Relaxed point defects in HfSO5 (C2/c)

Each is one defect in a periodic cell, named by the atoms that it adds and removes. Nearby atoms may have rearranged, and its site needn't be the most stable one. Unless it was free, the lattice is the bulk crystal's, which may come from another functional.

One interstitial H atom (HHf10O50S10, charge +1), loosely relaxed in r2SCAN:
71
Lattice="-3.7023 7.5202 6.591 7.523 3.7601 -6.5997 -3.9391 7.5202 -6.5737" pbc="T T T"
S 2.676 12.205 -11.517
O 2.078 13.057 -10.471
O 1.426 9.515 -9.264
O 3.602 7.452 -8.863
O -0.197 11.217 -8.825
S 4.635 6.617 -8.243
S 0.825 10.378 -8.215
O 0.847 14.5 -8.249
O 1.857 11.228 -7.636
O 4.023 5.79 -7.185
O 0.227 9.543 -7.154
O 0.226 17.04 -7.165
Hf -0.032 15.002 -6.676
Hf -0.137 7.565 -6.5
O 3.368 9.278 -5.998
O -0.406 13.096 -5.939
O -2.042 11.388 -5.551
O 5.594 3.809 -5.525
O 1.758 7.579 -5.512
O 1.743 15.12 -5.511
H -1.079 16.806 -4.951
O 2.811 4.321 -4.925
O -1.05 8.117 -4.9
S 2.787 8.44 -4.932
O 2.789 11.832 -4.917
S -1.031 12.218 -4.923
O -1.043 15.828 -4.928
O -3.829 7.583 -4.31
O 3.835 7.605 -4.347
O -0.018 11.375 -4.307
O -1.649 5.531 -3.857
O 2.189 9.272 -3.869
O -1.647 13.082 -3.89
Hf 1.872 3.769 -3.298
Hf 1.867 11.281 -3.271
Hf -1.951 7.542 -3.228
Hf -2.029 15.001 -3.169
O 1.57 5.786 -2.69
O -2.294 9.55 -2.676
O 1.547 13.3 -2.697
O -0.051 7.485 -2.245
O -3.911 11.248 -2.229
O 3.737 11.22 -2.232
O 0.965 3.212 -1.641
S 0.954 6.616 -1.639
O -2.871 6.982 -1.609
S -2.899 10.388 -1.621
O 0.956 10.745 -1.623
O -2.905 14.498 -1.597
O -1.869 3.716 -1.045
O 1.982 7.445 -1.004
O -1.869 11.229 -1.017
O -5.679 14.987 -1.001
O 0.318 5.777 -0.605
O -3.517 9.552 -0.575
Hf 0.014 3.759 -0.039
Hf -3.815 7.537 0.036
Hf -0.001 11.295 -0.002
O -0.304 1.75 0.594
O -0.29 9.277 0.609
O -4.157 13.057 0.623
O -1.927 7.592 1.058
O -0.869 4.341 1.643
S -0.903 8.438 1.658
S -4.747 12.212 1.682
O 0.131 7.587 2.256
O -3.712 11.37 2.27
O -1.505 9.272 2.716
Hf -1.799 3.805 3.239
O -2.143 5.787 3.904
S -2.755 6.62 4.958

One interstitial H atom (HHf10O50S10, charge -1), loosely relaxed in r2SCAN:
71
Lattice="-3.7023 7.5202 6.591 7.523 3.7601 -6.5997 -3.9391 7.5202 -6.5737" pbc="T T T"
S 2.642 12.174 -11.505
O 2.03 13.047 -10.488
O 1.443 9.542 -9.265
O -0.195 11.23 -8.851
O 3.627 7.528 -8.761
O 0.821 14.507 -8.275
S 4.651 6.623 -8.225
S 0.825 10.385 -8.23
O 1.842 11.238 -7.622
O 4.036 5.768 -7.184
O 0.198 9.557 -7.179
O 0.184 17.04 -7.194
Hf -0.184 7.555 -6.606
Hf -0.087 14.99 -6.592
O 3.338 9.276 -6.022
O -0.257 13.026 -6.049
O 1.725 7.567 -5.583
O 1.777 15.104 -5.557
O 5.562 3.797 -5.527
O -2.052 11.194 -5.512
H -2.211 13.233 -5.487
O 2.781 4.295 -4.974
S 2.722 8.439 -4.969
S -1.24 12.399 -5.019
O -1.059 15.515 -4.95
O -1.07 8.052 -4.92
O 2.85 11.815 -4.902
O 3.762 7.616 -4.351
O -0.071 11.459 -4.403
O -3.873 7.57 -4.264
O -1.648 5.499 -3.883
O 2.082 9.271 -3.94
O -1.51 13.022 -3.61
Hf 1.612 11.309 -3.431
Hf 1.884 3.745 -3.326
Hf -1.977 7.506 -3.264
Hf -1.902 14.998 -3.241
O 1.545 5.751 -2.736
O -2.301 9.516 -2.686
O 1.5 13.327 -2.725
O -0.094 7.423 -2.259
O -3.919 11.225 -2.271
O 3.651 11.219 -2.263
O 0.94 3.186 -1.692
S 0.935 6.57 -1.668
S -2.912 10.372 -1.651
O 0.928 10.741 -1.657
O -2.872 6.966 -1.607
O -2.95 14.525 -1.64
O 1.956 7.413 -1.06
O -1.821 3.663 -1.022
O -1.886 11.201 -1.03
O -5.741 14.99 -1.039
O 0.326 5.709 -0.637
O -3.543 9.541 -0.603
Hf 0.091 3.681 0.023
Hf -3.819 7.529 0.031
Hf 0.011 11.269 -0.032
O -0.303 1.691 0.602
O -0.276 9.256 0.588
O -4.142 13.05 0.597
O -1.913 7.58 1.032
O -0.923 4.298 1.608
S -0.877 8.409 1.642
S -4.731 12.198 1.646
O 0.139 7.559 2.242
O -3.697 11.357 2.237
O -1.482 9.255 2.694
Hf -1.871 3.819 3.259
O -2.203 5.801 3.865
S -2.848 6.633 4.921
